Relaxed structures from a DFT study of Si on In's site at the In core of the 30° Shockley partial in InP (F-43m)

They can include metastable forms and reference structures, such as a clean host or a free molecule. Learned potentials proposed many of the starting structures, and made any amorphous part.

The defect in the perfect supercell (In287P288Si, charge -1), relaxed in r2SCAN:
576
Lattice="21.7031 -20.4618 0 21.7031 20.4618 0 0 0 16.707" pbc="T T T"
P 16.882 -14.5 -0.002
P 24.12 -14.493 -0.001
In 19.293 -13.646 -0.002
P 12.059 -11.087 -0.002
P 19.295 -11.087 -0.001
P 26.537 -11.081 -0.001
In 14.47 -10.234 -0.001
In 21.707 -10.233 0
P 14.47 -7.675 -0.001
P 21.707 -7.674 0
P 28.949 -7.663 0.013
In 9.645 -6.821 -0.001
In 16.882 -6.822 0
In 24.122 -6.823 0.001
In 31.386 -6.803 0.012
P 9.646 -4.263 -0.001
P 16.881 -4.264 0
P 24.115 -4.264 0.002
P 38.575 -4.265 0
P 31.32 -4.242 0.019
In 12.057 -3.409 -0.001
In 19.293 -3.41 0.001
In 26.529 -3.413 0.004
In 33.756 -3.448 0.011
P 12.058 -0.851 -0.001
P 19.292 -0.852 -0.001
P 26.527 -0.854 0.003
P 33.755 -0.865 0.012
In 7.234 0.003 -0.002
In 14.47 0.004 -0.001
In 21.705 0 0
In 28.941 -0.002 0.004
P 7.237 2.561 -0.001
P 28.938 2.557 0.001
In 24.115 3.41 -0.002
In 31.353 3.403 -0.001
P 31.351 5.964 -0.002
In 33.762 6.816 -0.001
P 12.057 9.387 0.001
P 15.652 9.414 2.045
P 18.044 12.798 2.045
In 20.498 -17.054 2.087
P 20.501 -14.495 2.087
P 27.733 -14.494 2.088
In 15.676 -13.646 2.087
In 22.913 -13.641 2.087
P 15.677 -11.087 2.087
P 22.914 -11.084 2.088
P 30.141 -11.085 2.088
In 10.853 -10.233 2.087
In 18.089 -10.234 2.088
In 25.328 -10.23 2.087
In 32.553 -10.227 2.097
P 10.853 -7.675 2.087
P 18.088 -7.675 2.088
P 25.32 -7.673 2.094
P 32.536 -7.682 2.122
In 13.264 -6.821 2.088
In 20.501 -6.822 2.089
In 27.735 -6.822 2.092
In 34.942 -6.804 2.062
P 6.028 -4.263 2.086
P 13.264 -4.263 2.088
P 20.498 -4.264 2.089
P 27.722 -4.263 2.1
P 34.968 -4.243 2.121
In 8.439 -3.409 2.087
In 15.675 -3.41 2.088
In 22.911 -3.412 2.09
In 30.13 -3.401 2.103
In 37.373 -3.41 2.096
P 1.203 -0.856 2.086
P 8.441 -0.851 2.087
P 15.675 -0.852 2.087
P 22.91 -0.854 2.089
P 37.379 -0.851 2.088
P 30.14 -0.843 2.1
In 3.613 -0.002 2.086
In 10.852 0.005 2.087
In 18.086 0.004 2.086
In 25.323 -0.002 2.091
In 32.557 -0.002 2.092
In 39.787 -0.004 2.087
P 3.617 2.556 2.087
P 10.853 2.562 2.086
P 18.085 2.561 2.082
P 25.321 2.557 2.087
P 32.554 2.558 2.092
P 39.791 2.556 2.087
In 6.028 3.411 2.087
In 13.265 3.419 2.084
In 20.498 3.413 2.084
In 27.734 3.41 2.089
In 34.968 3.402 2.086
P 13.264 5.975 2.083
P 20.497 5.969 2.079
P 27.733 5.968 2.086
P 34.968 5.963 2.087
In 8.442 6.824 2.087
In 22.907 6.822 2.082
In 30.145 6.817 2.087
In 15.668 6.853 2.067
P 22.908 9.379 2.078
P 30.145 9.376 2.086
In 18.071 10.242 2.066
In 25.318 10.231 2.083
P 25.317 12.789 2.081
In 20.465 13.637 2.067
In 27.728 13.64 2.085
P 20.491 16.196 2.082
In 22.901 17.047 2.084
P 21.704 -17.906 4.176
In 24.115 -17.052 4.176
P 16.882 -14.496 4.176
P 24.117 -14.494 4.177
In 19.294 -13.644 4.176
In 26.529 -13.64 4.176
P 12.06 -11.086 4.176
P 19.295 -11.085 4.177
P 26.529 -11.083 4.178
In 14.471 -10.233 4.176
In 21.708 -10.232 4.177
In 28.943 -10.228 4.178
P 14.471 -7.675 4.176
P 21.704 -7.674 4.179
P 28.929 -7.671 4.189
In 9.645 -6.821 4.175
In 16.883 -6.822 4.177
In 24.118 -6.822 4.183
In 31.343 -6.824 4.199
P 9.646 -4.263 4.175
P 16.881 -4.264 4.177
P 24.111 -4.263 4.182
P 31.347 -4.262 4.185
P 38.586 -4.267 4.177
In 4.819 -3.412 4.174
In 12.057 -3.409 4.176
In 19.293 -3.41 4.178
In 26.523 -3.412 4.187
In 33.762 -3.404 4.199
P 4.822 -0.853 4.175
P 12.057 -0.851 4.175
P 19.292 -0.852 4.175
P 26.526 -0.852 4.182
P 40.994 -0.856 4.175
P 33.755 -0.845 4.189
In 7.233 0.001 4.176
In 14.469 0.004 4.175
In 21.705 0 4.177
In 28.938 0.003 4.186
In 36.171 -0.006 4.178
P 7.235 2.558 4.176
P 14.469 2.56 4.173
P 21.704 2.557 4.173
P 28.937 2.562 4.181
P 36.173 2.555 4.177
In 9.647 3.414 4.176
In 16.879 3.422 4.167
In 24.116 3.41 4.175
In 31.351 3.408 4.181
In 38.584 3.406 4.176
P 9.648 5.97 4.176
P 16.875 5.98 4.156
P 24.115 5.968 4.171
P 31.351 5.967 4.178
In 12.062 6.824 4.175
In 19.288 6.827 4.164
In 26.526 6.82 4.174
In 33.763 6.816 4.176
P 12.062 9.377 4.178
P 19.284 9.384 4.154
P 26.527 9.378 4.171
In 14.47 10.247 4.159
In 21.696 10.233 4.164
In 28.938 10.229 4.174
P 14.455 12.798 4.169
P 21.69 12.79 4.155
P 28.937 12.787 4.173
In 16.866 13.635 4.159
In 24.102 13.639 4.166
P 24.112 16.198 4.172
In 19.29 17.046 4.174
In 21.701 20.459 4.175
P 15.676 9.378 6.243
In 18.085 10.232 6.25
P 18.087 12.788 6.243
In 20.497 -17.055 6.265
P 20.5 -14.496 6.265
P 27.735 -14.492 6.265
In 15.677 -13.645 6.265
In 22.911 -13.642 6.265
P 15.677 -11.086 6.265
P 22.912 -11.084 6.266
P 30.148 -11.081 6.267
In 10.853 -10.234 6.264
In 18.089 -10.233 6.266
In 25.325 -10.231 6.268
P 10.852 -7.675 6.264
P 18.089 -7.674 6.267
P 25.321 -7.673 6.273
P 32.559 -7.672 6.277
In 13.264 -6.822 6.264
In 20.502 -6.822 6.269
In 27.735 -6.821 6.281
In 34.976 -6.828 6.274
P 6.028 -4.263 6.262
P 13.263 -4.263 6.265
P 20.497 -4.264 6.267
P 27.732 -4.262 6.274
P 34.966 -4.267 6.277
In 8.439 -3.41 6.264
In 15.675 -3.41 6.264
In 22.909 -3.411 6.271
In 30.148 -3.414 6.274
In 37.378 -3.42 6.268
P 1.206 -0.854 6.264
P 8.44 -0.852 6.264
P 15.674 -0.852 6.263
P 22.909 -0.853 6.267
P 30.143 -0.853 6.273
P 37.377 -0.858 6.266
In 3.616 0 6.264
In 10.851 0.002 6.264
In 18.085 0.005 6.262
In 25.322 -0.001 6.27
In 32.556 -0.003 6.281
In 39.786 -0.006 6.265
P 3.619 2.558 6.264
P 10.852 2.559 6.264
P 18.084 2.562 6.256
P 25.321 2.558 6.265
P 32.555 2.557 6.272
P 39.79 2.554 6.264
In 6.03 3.413 6.265
In 13.265 3.414 6.263
In 20.496 3.413 6.259
In 27.733 3.411 6.269
In 34.968 3.405 6.267
P 13.266 5.968 6.262
P 20.496 5.97 6.252
P 27.732 5.969 6.264
P 34.968 5.965 6.266
In 8.445 6.826 6.265
In 15.677 6.825 6.253
In 22.907 6.823 6.257
In 30.145 6.817 6.267
P 22.907 9.38 6.252
P 30.144 9.376 6.264
In 10.861 10.234 6.268
In 25.317 10.232 6.258
P 25.315 12.79 6.255
In 20.494 13.637 6.253
In 27.727 13.64 6.26
P 20.499 16.197 6.262
In 22.906 17.049 6.263
P 21.701 2.559 8.349
In 16.881 3.415 8.348
P 16.88 5.97 8.345
P 24.113 5.97 8.347
In 19.291 6.822 8.343
P 19.295 9.376 8.336
P 26.524 9.38 8.348
In 14.484 10.235 8.341
In 21.702 10.232 8.342
P 21.701 12.789 8.344
P 28.936 12.789 8.349
In 16.881 13.626 8.341
In 24.11 13.64 8.347
P 21.704 -17.906 8.353
In 24.115 -17.052 8.353
P 16.882 -14.498 8.354
P 24.118 -14.493 8.354
In 19.294 -13.644 8.354
In 26.531 -13.638 8.354
P 12.059 -11.087 8.353
P 19.296 -11.085 8.354
P 26.532 -11.081 8.355
In 14.47 -10.234 8.354
In 21.708 -10.231 8.356
In 28.947 -10.227 8.358
P 14.469 -7.675 8.353
P 21.709 -7.673 8.359
P 28.95 -7.67 8.365
In 9.644 -6.821 8.351
In 16.881 -6.822 8.354
In 24.125 -6.822 8.365
In 31.371 -6.824 8.374
P 9.645 -4.263 8.352
P 16.879 -4.264 8.354
P 24.116 -4.263 8.359
P 31.351 -4.264 8.362
P 38.583 -4.272 8.354
In 4.822 -3.41 8.351
In 12.057 -3.409 8.353
In 19.291 -3.409 8.354
In 26.531 -3.413 8.363
In 33.771 -3.43 8.374
P 4.823 -0.852 8.353
P 12.057 -0.852 8.353
P 19.29 -0.851 8.351
P 26.527 -0.854 8.359
P 33.762 -0.866 8.365
P 40.994 -0.858 8.352
In 7.234 0.002 8.353
In 14.469 0.001 8.352
In 21.702 0.002 8.353
In 28.942 -0.004 8.362
In 36.171 -0.011 8.357
P 7.236 2.56 8.353
P 14.47 2.557 8.351
P 28.938 2.556 8.357
P 36.173 2.551 8.355
In 9.648 3.416 8.353
In 24.113 3.412 8.352
In 31.353 3.401 8.364
In 38.583 3.404 8.354
P 9.65 5.971 8.353
P 31.351 5.962 8.357
In 12.063 6.83 8.351
In 26.524 6.823 8.351
In 33.762 6.815 8.355
P 12.066 9.382 8.354
In 28.936 10.23 8.351
P 14.472 12.786 8.358
P 24.116 16.199 8.35
In 19.285 17.043 8.351
In 21.7 20.458 8.353
In 20.497 -17.055 10.442
P 20.501 -14.496 10.442
P 27.737 -14.491 10.442
In 15.675 -13.648 10.442
In 22.913 -13.641 10.443
P 15.676 -11.088 10.442
P 22.917 -11.083 10.444
P 30.153 -11.079 10.444
In 10.852 -10.233 10.441
In 18.088 -10.234 10.442
In 25.332 -10.229 10.447
P 10.851 -7.675 10.44
P 18.087 -7.675 10.443
P 32.603 -7.668 10.438
In 13.263 -6.822 10.441
In 20.5 -6.821 10.444
P 6.029 -4.262 10.44
P 13.262 -4.264 10.442
P 20.496 -4.263 10.443
P 34.978 -4.309 10.438
In 8.439 -3.409 10.441
In 15.674 -3.41 10.442
In 22.909 -3.41 10.445
P 1.204 -0.854 10.442
P 8.441 -0.851 10.441
P 15.674 -0.853 10.441
P 22.908 -0.852 10.442
P 30.146 -0.857 10.45
P 37.377 -0.864 10.443
In 3.614 0 10.441
In 10.852 0.005 10.442
In 18.086 0.002 10.44
In 25.321 0 10.445
In 39.785 -0.01 10.443
P 3.619 2.558 10.442
P 10.853 2.561 10.442
P 18.086 2.558 10.437
P 25.319 2.559 10.441
P 39.79 2.551 10.442
In 6.03 3.414 10.442
In 13.266 3.416 10.439
In 20.496 3.413 10.438
In 27.731 3.411 10.443
In 34.968 3.398 10.446
P 13.268 5.969 10.437
P 20.496 5.969 10.434
P 27.731 5.969 10.439
P 34.967 5.959 10.443
In 8.448 6.828 10.443
In 15.676 6.836 10.434
In 22.906 6.823 10.436
In 30.143 6.818 10.442
P 15.676 9.384 10.432
P 22.908 9.38 10.434
P 30.143 9.377 10.44
In 18.082 10.234 10.421
In 25.317 10.232 10.437
P 18.082 12.786 10.432
P 25.32 12.79 10.436
In 20.483 13.635 10.434
In 27.73 13.641 10.438
P 20.499 16.195 10.436
In 22.905 17.049 10.438
P 25.34 -7.671 10.451
In 35.063 -6.889 10.54
In 27.762 -6.824 10.466
P 27.737 -4.265 10.451
In 30.152 -3.417 10.454
In 37.373 -3.427 10.451
In 32.568 -0.028 10.466
P 32.559 2.538 10.45
In 10.865 10.241 10.451
P 21.704 -17.908 12.53
In 24.115 -17.051 12.53
P 16.881 -14.503 12.53
P 24.121 -14.492 12.531
In 19.292 -13.647 12.53
In 26.535 -13.634 12.531
P 12.058 -11.087 12.529
P 19.294 -11.088 12.53
P 26.543 -11.077 12.534
In 14.47 -10.234 12.53
In 21.707 -10.233 12.531
In 28.96 -10.22 12.537
P 14.469 -7.675 12.53
P 21.708 -7.674 12.531
In 9.645 -6.821 12.529
In 16.881 -6.822 12.531
In 24.122 -6.822 12.534
In 31.427 -6.822 12.535
P 9.646 -4.263 12.53
P 16.88 -4.264 12.531
P 24.113 -4.264 12.532
P 31.351 -4.265 12.544
P 38.589 -4.31 12.514
In 33.787 -3.484 12.535
In 4.821 -3.409 12.529
In 12.057 -3.409 12.53
In 19.292 -3.41 12.531
In 26.527 -3.412 12.535
P 4.824 -0.851 12.529
P 12.057 -0.852 12.53
P 19.291 -0.852 12.53
P 26.526 -0.853 12.532
P 40.989 -0.866 12.53
In 7.235 0.005 12.53
In 14.469 0.003 12.53
In 21.703 0.001 12.531
In 28.939 -0.001 12.534
In 36.169 -0.026 12.536
P 36.171 2.539 12.533
P 7.239 2.563 12.53
P 14.47 2.559 12.528
P 21.702 2.558 12.527
P 28.937 2.558 12.53
In 9.65 3.424 12.53
In 16.881 3.416 12.525
In 24.114 3.411 12.529
In 31.352 3.403 12.532
In 38.58 3.398 12.531
P 9.657 5.98 12.531
P 16.881 5.969 12.52
P 24.113 5.969 12.525
P 31.35 5.963 12.529
In 12.072 6.843 12.524
In 19.289 6.829 12.522
In 26.524 6.821 12.528
In 33.761 6.815 12.53
P 12.104 9.39 12.514
P 19.287 9.382 12.518
P 26.525 9.379 12.526
In 21.695 10.232 12.521
In 28.936 10.23 12.528
In 14.491 10.377 12.49
P 21.703 12.789 12.519
P 28.936 12.789 12.528
In 16.75 13.572 12.49
In 24.11 13.641 12.524
P 24.114 16.2 12.528
In 19.276 17.032 12.524
In 21.694 20.455 12.53
P 28.99 -7.663 12.553
P 33.768 -0.906 12.553
P 14.346 12.876 12.749
In 20.49 -17.063 14.617
P 20.498 -14.502 14.618
P 27.749 -14.48 14.618
In 15.675 -13.647 14.618
In 22.91 -13.645 14.618
P 15.676 -11.088 14.618
P 22.914 -11.086 14.619
P 30.187 -11.047 14.622
In 10.852 -10.233 14.617
In 18.088 -10.234 14.618
In 25.328 -10.23 14.62
P 10.852 -7.675 14.617
P 18.088 -7.675 14.619
P 25.331 -7.673 14.62
P 32.679 -7.615 14.646
In 13.264 -6.822 14.618
In 20.501 -6.822 14.619
In 27.75 -6.824 14.63
P 34.952 -4.401 14.648
P 6.029 -4.263 14.617
P 13.263 -4.263 14.618
P 20.497 -4.264 14.619
P 27.728 -4.265 14.621
In 37.365 -3.485 14.595
In 8.439 -3.409 14.618
In 15.675 -3.41 14.619
In 22.91 -3.411 14.621
In 30.14 -3.408 14.631
P 1.206 -0.853 14.617
P 8.441 -0.851 14.618
P 15.675 -0.852 14.618
P 22.909 -0.853 14.619
P 37.358 -0.906 14.621
P 30.143 -0.849 14.62
In 3.617 0.003 14.617
In 10.852 0.005 14.618
In 18.086 0.004 14.618
In 25.322 -0.001 14.621
In 32.563 -0.017 14.628
In 39.765 -0.03 14.617
P 32.556 2.547 14.618
P 39.783 2.536 14.617
P 3.624 2.563 14.618
P 10.853 2.561 14.617
P 18.085 2.561 14.616
P 25.321 2.557 14.617
In 6.035 3.423 14.617
In 13.265 3.419 14.616
In 20.496 3.414 14.615
In 27.733 3.409 14.619
In 34.967 3.4 14.619
P 13.266 5.973 14.614
P 20.496 5.97 14.611
P 27.732 5.968 14.616
P 34.967 5.961 14.618
In 15.673 6.842 14.601
In 22.906 6.823 14.614
In 30.144 6.817 14.617
In 8.46 6.853 14.617
P 15.667 9.389 14.567
P 22.907 9.38 14.61
P 30.144 9.376 14.616
In 18.073 10.241 14.607
In 25.317 10.232 14.614
In 10.917 10.267 14.595
P 18.074 12.793 14.566
P 25.317 12.79 14.614
In 20.477 13.637 14.6
In 27.728 13.641 14.616
P 20.495 16.196 14.613
In 22.902 17.05 14.615
Si 34.338 -6.378 15.709
In 14.458 10.267 16.635
P 14.386 12.847 16.609
In 16.843 13.64 16.634
P 21.703 -17.907 16.705
In 24.115 -17.052 16.705
In 26.533 -13.637 16.705
In 28.951 -10.215 16.704
In 4.82 -3.41 16.705
P 4.823 -0.852 16.705
P 40.99 -0.859 16.704
In 36.162 -0.018 16.704
P 36.173 2.546 16.705
P 14.47 2.56 16.704
P 21.703 2.558 16.703
In 9.648 3.419 16.704
In 16.879 3.422 16.702
In 38.582 3.401 16.704
P 9.65 5.975 16.705
P 16.875 5.979 16.694
P 24.115 5.968 16.702
In 12.062 6.834 16.701
In 19.288 6.827 16.698
In 26.526 6.821 16.704
P 19.288 9.382 16.693
P 26.526 9.379 16.702
In 21.696 10.233 16.697
In 28.937 10.23 16.704
P 21.692 12.79 16.693
P 28.937 12.788 16.704
In 24.103 13.64 16.701
P 24.113 16.198 16.703
In 19.281 17.043 16.7
In 21.697 20.457 16.704
